Relaxed crystal structures

CaCo2O4 (I41/a), relaxed in r2SCAN+U+rVV10:
{"group": "I4_1/a", "origin": 2, "cell": {"a": 5.66, "c": 9.533}, "sites": [["Ca", "4a", 0, 0.25, 0.125], ["Co", "8d", 0, 0, 0.5], ["O", "16f", 0.1329, 0.0258, 0.3216]]}

Co10Ge3O16 (R-3m), relaxed in r2SCAN+U+rVV10:
{"group": "R-3m", "cell": {"a": 5.943, "c": 28.902}, "sites": [["Co", "3a", 0, 0, 0], ["Co", "9d", 0.5, 0, 0.5], ["Co", "18h", 0.1634, 0.8366, 0.5853], ["Ge", "3b", 0, 0, 0.5], ["Ge", "6c", 0, 0, 0.311], ["O", "6c", 0, 0, 0.1237], ["O", "6c", 0, 0, 0.3728], ["O", "18h", 0.1499, 0.8501, 0.4621], ["O", "18h", 0.1642, 0.8358, 0.7079]]}

Li2Co3O6 (Cc), relaxed in r2SCAN+U+rVV10:
{"group": "Cc", "cell": {"a": 8.341, "b": 4.817, "c": 9.971, "beta": 106.35}, "sites": [["Li", "4a", 0, 0.0819, 0], ["Li", "4a", 0.1672, 0.4116, 0.503], ["Co", "4a", 0.0779, 0.4179, 0.2419], ["Co", "4a", 0.249, 0.0827, 0.7499], ["Co", "4a", 0.4127, 0.4155, 0.2425], ["O", "4a", 0.0501, 0.2477, 0.6403], ["O", "4a", 0.1111, 0.0913, 0.3491], ["O", "4a", 0.2065, 0.2501, 0.14], ["O", "4a", 0.2796, 0.4258, 0.8492], ["O", "4a", 0.3775, 0.2511, 0.64], ["O", "4a", 0.4547, 0.0848, 0.3502]]}

BaYbCo4O7 (Cc), relaxed in r2SCAN+U+rVV10:
{"group": "Cc", "cell": {"a": 6.252, "b": 10.797, "c": 10.231, "beta": 90.44}, "sites": [["Ba", "4a", 0, 0.1671, 0], ["Yb", "4a", 0.0061, 0.1667, 0.3786], ["Co", "4a", 0.0078, 0.4946, 0.4396], ["Co", "4a", 0.2603, 0.0925, 0.685], ["Co", "4a", 0.2738, 0.4204, 0.1887], ["Co", "4a", 0.4885, 0.171, 0.1866], ["O", "4a", 0.0046, 0.497, 0.2467], ["O", "4a", 0.0396, 0.0043, 0.7557], ["O", "4a", 0.2655, 0.2617, 0.2737], ["O", "4a", 0.273, 0.2607, 0.7322], ["O", "4a", 0.282, 0.1036, 0.5057], ["O", "4a", 0.2854, 0.445, 0.9998], ["O", "4a", 0.4319, 0.1702, 0]]}

BaTmCo4O7 (P1), relaxed in r2SCAN+U+rVV10:
{"group": "P1", "cell": {"a": 6.24, "b": 6.249, "c": 10.197, "alpha": 90.45, "beta": 90.26, "gamma": 119.85}, "sites": [["Ba", "1a", 0, 0, 0], ["Ba", "1a", 0.3278, 0.6714, 0.5044], ["Tm", "1a", 0.0014, 0.997, 0.6236], ["Tm", "1a", 0.3237, 0.679, 0.1242], ["Co", "1a", 0.0123, 0.4921, 0.8133], ["Co", "1a", 0.3229, 0.1594, 0.3142], ["Co", "1a", 0.4843, 0.9983, 0.8141], ["Co", "1a", 0.5117, 0.5227, 0.8205], ["Co", "1a", 0.6582, 0.3385, 0.5618], ["Co", "1a", 0.6692, 0.3328, 0.063], ["Co", "1a", 0.8147, 0.6842, 0.3146], ["Co", "1a", 0.8534, 0.1864, 0.3166], ["O", "1a", 0.0022, 0.4356, 0.0021], ["O", "1a", 0.1337, 0.8361, 0.2312], ["O", "1a", 0.1584, 0.8134, 0.7378], ["O", "1a", 0.1821, 0.3696, 0.2694], ["O", "1a", 0.2043, 0.3449, 0.7448], ["O", "1a", 0.3259, 0.1052, 0.5001], ["O", "1a", 0.4376, 0.0017, 0.001], ["O", "1a", 0.5496, 0.5546, 0.0019], ["O", "1a", 0.6601, 0.872, 0.2528], ["O", "1a", 0.6659, 0.3452, 0.7561], ["O", "1a", 0.6707, 0.3373, 0.2567], ["O", "1a", 0.692, 0.8539, 0.7669], ["O", "1a", 0.7655, 0.6713, 0.5022], ["O", "1a", 0.8774, 0.2152, 0.5018]]}

Co4Ta2O9 (P-3c1), relaxed in r2SCAN+U+rVV10:
{"group": "P-3c1", "cell": {"a": 5.17, "c": 14.063}, "sites": [["Co", "4d", "1/3", "2/3", 0.0161], ["Co", "4d", "1/3", "2/3", 0.3072], ["Ta", "4c", 0, 0, 0.1422], ["O", "6f", 0.2866, 0, 0.25], ["O", "12g", 0.0235, 0.343, 0.9157]]}

CsCoO2 (P21/c), relaxed in r2SCAN+U+rVV10:
{"group": "P2_1/c", "cell": {"a": 6.695, "b": 8.225, "c": 6.09, "beta": 116.27}, "sites": [["Cs", "4e", 0.172, 0.0738, 0.3343], ["Co", "4e", 0.3998, 0.6477, 0.4482], ["O", "4e", 0.3004, 0.0717, 0.8934], ["O", "4e", 0.3223, 0.7474, 0.1589]]}
